Relaxed surfaces of GeAg8 (Cmcm)

Miller indices refer to the conventional cell with roughly a = 8.7 Å, b = 5.0 Å, c = 14.2 Å. A slab's termination, or an adsorbate's site, needn't be the most stable one. Unless it was free, the lattice is the bulk crystal's, which may come from another functional.

A (001) slab with O added as an adsorbate (16 Ag, 2 Ge and 1 O atoms), relaxed in RPBE with the first 12 atoms held:
19
Lattice="5.1323 0 0 -2.5662 4.4644 0 0 0 26.5889" pbc="T T F"
Ag 3.429 0 5.968
Ag 0.862 1.487 5.986
Ag -1.704 2.977 5.986
Ag 1.718 0 8.403
Ag 4.276 1.48 8.401
Ag 1.709 2.985 8.401
Ge 3.452 0 10.827
Ag 0.872 1.491 10.827
Ag -1.694 2.973 10.827
Ag 1.714 0 13.262
Ag 4.272 1.482 13.273
Ag 1.706 2.983 13.273
Ag 0.875 1.471 15.699
Ag -1.699 2.976 15.709
Ag 0.848 4.464 15.709
Ag -0.689 1.403 18.115
Ag 1.578 3.074 18.117
Ge -0.943 4.27 18.742
O 2.441 1.273 19.319

A (001) slab with O added as an adsorbate (16 Ag, 2 Ge and 1 O atoms), relaxed in RPBE with the first 12 atoms held:
19
Lattice="5.1323 0 0 -2.5662 4.4644 0 0 0 26.5889" pbc="T T F"
Ag 3.429 0 5.968
Ag 0.862 1.487 5.986
Ag -1.704 2.977 5.986
Ag 1.718 0 8.403
Ag 4.276 1.48 8.401
Ag 1.709 2.985 8.401
Ge 3.452 0 10.827
Ag 0.872 1.491 10.827
Ag -1.694 2.973 10.827
Ag 1.714 0 13.262
Ag 4.272 1.482 13.273
Ag 1.706 2.983 13.273
Ag 3.393 0 15.666
Ag 0.873 1.473 15.71
Ag -1.693 2.992 15.71
Ge 1.337 0 18.233
Ag -0.888 1.62 18.161
Ag 1.679 2.844 18.161
O 2.88 0 19.136

A (001) slab with O2H added as an adsorbate (16 Ag, 2 Ge, 1 H and 2 O atoms), relaxed in RPBE with the first 12 atoms held:
21
Lattice="5.1323 0 0 -2.5662 4.4644 0 0 0 26.5889" pbc="T T F"
Ag 3.429 0 5.968
Ag 0.862 1.487 5.986
Ag -1.704 2.977 5.986
Ag 1.718 0 8.403
Ag 4.276 1.48 8.401
Ag 1.709 2.985 8.401
Ge 3.452 0 10.827
Ag 0.872 1.491 10.827
Ag -1.694 2.973 10.827
Ag 1.714 0 13.262
Ag 4.272 1.482 13.273
Ag 1.706 2.983 13.273
Ag 0.862 1.489 15.698
Ag -1.708 2.982 15.692
Ag 0.871 4.462 15.694
Ag 4.26 1.503 18.14
Ag 1.697 2.97 18.181
Ge 1.703 0.007 18.668
O -0.838 4.418 20.572
O 1.938 1.338 21.061
H 1.079 1.497 21.502

A (001) slab (16 Ag and 2 Ge atoms), relaxed in RPBE with the first 12 atoms held:
18
Lattice="5.1323 0 0 -2.5662 4.4644 0 0 0 26.5889" pbc="T T F"
Ag 3.429 0 5.968
Ag 0.862 1.487 5.986
Ag -1.704 2.977 5.986
Ag 1.718 0 8.403
Ag 4.276 1.48 8.401
Ag 1.709 2.985 8.401
Ge 3.452 0 10.827
Ag 0.872 1.491 10.827
Ag -1.694 2.973 10.827
Ag 1.714 0 13.262
Ag 4.272 1.482 13.273
Ag 1.706 2.983 13.273
Ag 3.396 0 15.717
Ag 0.863 1.466 15.711
Ag -1.703 2.999 15.711
Ge 1.665 0.001 18.081
Ag 4.25 1.488 18.211
Ag 1.683 2.979 18.212
